Relaxed structures: HfNI on Bi2Te3

In the stack, the two sheets are strained by up to about 3% to share a cell.

The stack (Bi6Hf8I8N8Te9), relaxed in r2SCAN+rVV10:
39
Lattice="7.4725 0 0 -3.7363 6.4714 0 0 0 32.2208" pbc="T T F"
Te 0 0.001 6.968
Te 3.736 2.157 6.968
Te 0 4.315 6.967
Bi 2.491 0.001 8.71
Bi -1.245 2.157 8.71
Bi 2.491 4.315 8.71
Te 4.984 0.003 10.777
Te 1.247 2.155 10.777
Te 4.979 4.315 10.778
Bi 3.735 2.159 12.844
Bi 0.001 4.316 12.843
Bi -3.736 6.47 12.844
Te -1.24 2.17 14.58
Te 2.483 4.314 14.593
Te -1.242 6.46 14.588
I 5.91 1.237 18.347
I 2.175 1.26 18.336
I 0.307 4.484 18.316
I 4.056 4.485 18.328
Hf 0.31 2.327 20.512
Hf 4.046 2.327 20.512
Hf -1.558 5.563 20.51
Hf 2.178 5.562 20.511
N 0.311 0.169 20.9
N 4.044 0.168 20.899
N -1.557 3.406 20.899
N 2.178 3.408 20.898
N 0.311 2.327 22.623
N 4.046 2.327 22.623
N -1.558 5.561 22.624
N 2.178 5.563 22.623
Hf 0.31 0.169 23.012
Hf 4.046 0.169 23.012
Hf -1.558 3.406 23.012
Hf 2.178 3.406 23.012
I 2.178 1.248 25.19
I 5.914 1.249 25.19
I 0.31 4.484 25.19
I 4.046 4.484 25.19
